Relaxed structures from a DFT study of the aqueous cleavage of the In-O bond of InF2(H2O)-OIn(OH)2(H2O) (a cluster model of In2O3) by water; 3 further explicit waters, hydrolysis

They can include metastable forms and fragments. Learned potentials proposed many of the starting structures.

The reactants' complex (2 F, 14 H, 2 In and 9 O atoms, singlet), relaxed in B3LYP-D4 in a continuum of water:
27
pbc="F F F"
O -2.087 -0.323 0.037
In -0.921 -0.24 1.757
O -1.733 -1.074 3.43
O 0.004 1.628 1.879
O 0.637 -1.309 0.787
In 1.684 -0.421 -0.898
O 0.835 -2.082 -2.149
F 3.377 -1.518 -0.437
F 2.609 0.524 -2.482
O -0.166 0.707 -1.478
O -1.682 -2.49 -1.479
O 2.228 1.248 0.527
O -0.274 3.151 -0.324
H -2.954 0.1 0.115
H -0.978 0.331 -1.027
H 0.033 1.978 2.782
H 1.275 -1.688 1.412
H -0.131 -2.262 -1.918
H -1.911 -1.728 -0.877
H -1.233 -0.782 4.208
H -0.148 1.653 -1.167
H -1.769 -3.285 -0.933
H 0.855 -1.892 -3.101
H 2.445 2.077 0.07
H 1.432 1.454 1.116
H -1.16 3.533 -0.417
H -0.268 2.71 0.566

The products' complex (2 F, 14 H, 2 In and 9 O atoms, singlet), relaxed in B3LYP-D4 in a continuum of water:
27
pbc="F F F"
O 0.313 -1.245 2.231
In 1.56 -1.725 0.634
O 2.549 -3.523 0.641
O 2.696 0.026 0.711
O 0.368 -1.639 -1.097
In -0.705 2.049 0.028
O 0.377 0.902 -1.559
F -0.234 3.705 -1.113
F -1.707 3.209 1.409
O -1.436 0.272 1.117
O 1.196 2.033 1.153
O -2.523 1.602 -1.273
O -2.255 -1.101 -1.097
H -0.128 -2.031 2.587
H -1.876 -0.344 0.485
H 3.217 0.15 -0.097
H 0.731 -2.187 -1.809
H 1.306 1.177 -1.62
H 0.393 -0.108 -1.435
H 3.191 -3.53 1.368
H -0.739 -0.302 1.604
H 1.811 1.218 0.964
H 1.077 2.074 2.115
H -2.454 1.999 -2.156
H -2.558 0.62 -1.412
H -1.321 -1.441 -1.172
H -2.846 -1.86 -1.207
